Relaxed crystal structures

CuAuF5 (P-1), relaxed in r2SCAN+U:
{"group": "P-1", "cell": {"a": 3.728, "b": 4.968, "c": 5.504, "alpha": 90.15, "beta": 82.89, "gamma": 71.48}, "sites": [["Cu", "1a", 0, 0, 0], ["Au", "1g", 0, 0.5, 0.5], ["F", "1d", 0.5, 0, 0], ["F", "2i", 0.1454, 0.6278, 0.1825], ["F", "2i", 0.1822, 0.7741, 0.6542]]}
